Relaxed crystal structures

TiTa2V2O10 (P-421m), relaxed in HSE06:
{"group": "P-42_1m", "cell": {"a": 4.651, "c": 15.114}, "sites": [["Ti", "2c", 0, 0.5, 0.2565], ["V", "2c", 0, 0.5, 0.4513], ["Ta", "2c", 0, 0.5, 0.6483], ["V", "2c", 0, 0.5, 0.8475], ["Ta", "2c", 0, 0.5, 0.055], ["O", "4e", 0.2987, 0.7987, 0.2515], ["O", "4e", 0.3012, 0.8012, 0.4468], ["O", "4e", 0.303, 0.803, 0.6538], ["O", "4e", 0.3045, 0.8045, 0.85], ["O", "4e", 0.3014, 0.8014, 0.0475]]}

Ta2V4O9 (P-3c1), relaxed in HSE06:
{"group": "P-3c1", "cell": {"a": 5.176, "c": 14.377}, "sites": [["Ta", "4c", 0, 0, 0.3536], ["V", "4d", "1/3", "2/3", 0.0081], ["V", "4d", "1/3", "2/3", 0.3179], ["O", "6f", 0.2871, 0, 0.25], ["O", "12g", 0.3385, 0.3185, 0.0858]]}

TiV4MoO9 (P-3), relaxed in HSE06:
{"group": "P-3", "cell": {"a": 5.047, "c": 14.065}, "sites": [["Mo", "2d", "1/3", "2/3", 0.3228], ["Ti", "2d", "1/3", "2/3", 0.8186], ["V", "2c", 0, 0, 0.3423], ["V", "2c", 0, 0, 0.1503], ["V", "2d", "1/3", "2/3", 0.0176], ["V", "2d", "1/3", "2/3", 0.5136], ["O", "6g", 0.3237, 0.0166, 0.2438], ["O", "6g", 0.3683, 0.3366, 0.0822], ["O", "6g", 0.6655, 0.6468, 0.583]]}

ScCrV3MoO9 (P-3), relaxed in HSE06:
{"group": "P-3", "cell": {"a": 5.087, "c": 14.015}, "sites": [["Mo", "2d", "1/3", "2/3", 0.3216], ["Cr", "2d", "1/3", "2/3", 0.8181], ["V", "2c", 0, 0, 0.3494], ["Sc", "2c", 0, 0, 0.1452], ["V", "2d", "1/3", "2/3", 0.0158], ["V", "2d", "1/3", "2/3", 0.5131], ["O", "6g", 0.3143, 0.0165, 0.2499], ["O", "6g", 0.3769, 0.3462, 0.0828], ["O", "6g", 0.6691, 0.6495, 0.5818]]}

CrV4MoO9 (P-3), relaxed in HSE06:
{"group": "P-3", "cell": {"a": 5.026, "c": 14.002}, "sites": [["Mo", "2d", "1/3", "2/3", 0.3193], ["Cr", "2d", "1/3", "2/3", 0.8223], ["V", "2c", 0, 0, 0.3469], ["V", "2c", 0, 0, 0.1477], ["V", "2d", "1/3", "2/3", 0.017], ["V", "2d", "1/3", "2/3", 0.512], ["O", "6g", 0.3089, 0.0117, 0.246], ["O", "6g", 0.3645, 0.3362, 0.0828], ["O", "6g", 0.667, 0.6501, 0.583]]}

Cr2Ti2V2O9 (P-3c1), relaxed in HSE06:
{"group": "P-3c1", "cell": {"a": 5.002, "c": 13.837}, "sites": [["Ti", "4c", 0, 0, 0.3499], ["Cr", "4d", "1/3", "2/3", 0.0086], ["V", "4d", "1/3", "2/3", 0.3197], ["O", "6f", 0.2912, 0, 0.25], ["O", "12g", 0.3465, 0.3326, 0.0805]]}

TiV4MoO9 (P321), relaxed in HSE06:
{"group": "P321", "cell": {"a": 5.062, "c": 13.973}, "sites": [["Mo", "2c", 0, 0, 0.0918], ["Ti", "2d", "1/3", "2/3", 0.7643], ["V", "2d", "1/3", "2/3", 0.0768], ["V", "2d", "1/3", "2/3", 0.2674], ["V", "2d", "1/3", "2/3", 0.5638], ["V", "2c", 0, 0, 0.4003], ["O", "3e", 0.3274, 0, 0], ["O", "6g", 0.0089, 0.6524, 0.1726], ["O", "6g", 0.9628, 0.3278, 0.3352], ["O", "3f", 0.6969, 0, 0.5]]}

GaCrV3MoO9 (P321), relaxed in HSE06:
{"group": "P321", "cell": {"a": 5.035, "c": 13.865}, "sites": [["Mo", "2c", 0, 0, 0.094], ["Ga", "2d", "1/3", "2/3", 0.7658], ["V", "2d", "1/3", "2/3", 0.0747], ["V", "2d", "1/3", "2/3", 0.2745], ["V", "2d", "1/3", "2/3", 0.566], ["Cr", "2c", 0, 0, 0.4039], ["O", "3e", 0.3309, 0, 0], ["O", "6g", 0.0239, 0.658, 0.1724], ["O", "6g", 0.9698, 0.3294, 0.3363], ["O", "3f", 0.6976, 0, 0.5]]}

TiV4MoO9 (P3), relaxed in HSE06:
{"group": "P3", "cell": {"a": 5.039, "c": 14.125}, "sites": [["Ti", "1c", "2/3", "1/3", 0.1814], ["V", "1a", 0, 0, 0.1493], ["V", "1a", 0, 0, 0.343], ["Mo", "1b", "1/3", "2/3", 0.3229], ["Ti", "1b", "1/3", "2/3", 0.5174], ["V", "1c", "2/3", "1/3", 0.489], ["V", "1c", "2/3", "1/3", 0.6802], ["Mo", "1a", 0, 0, 0.6612], ["V", "1a", 0, 0, 0.852], ["V", "1b", "1/3", "2/3", 0.8217], ["V", "1b", "1/3", "2/3", 0.0178], ["V", "1c", "2/3", "1/3", 0.9815], ["O", "3d", 0.3662, 0.3347, 0.0844], ["O", "3d", 0.322, 0.0167, 0.2436], ["O", "3d", 0.3357, 0.3592, 0.4206], ["O", "3d", 0.9912, 0.3509, 0.5817], ["O", "3d", 0.0012, 0.6883, 0.7568], ["O", "3d", 0.6376, 0.6686, 0.9214]]}

TiV4MoO9 (P-1), relaxed in HSE06:
{"group": "P-1", "cell": {"a": 5.019, "b": 5.008, "c": 14.173, "alpha": 89, "beta": 90.59, "gamma": 119.62}, "sites": [["Mo", "2i", 0.3341, 0.6661, 0.0053], ["Ti", "2i", 0.0025, -0.006, 0.1599], ["V", "2i", 0.6676, 0.325, 0.1837], ["V", "2i", -0.0015, -0.0021, 0.3541], ["V", "2i", 0.3472, 0.6632, 0.3209], ["V", "2i", 0.3326, 0.6728, 0.516], ["O", "2i", 0.3315, 0.3139, 0.0885], ["O", "2i", 0.6796, 0.0072, 0.0884], ["O", "2i", 0.9878, 0.6612, 0.0886], ["O", "2i", 0.2961, 0.9818, 0.2549], ["O", "2i", 0.013, 0.2922, 0.2531], ["O", "2i", 0.693, 0.6915, 0.254], ["O", "2i", 0.3386, 0.3668, 0.4206], ["O", "2i", 0.6535, 0.9839, 0.4187], ["O", "2i", 0.0369, 0.6659, 0.4162]]}
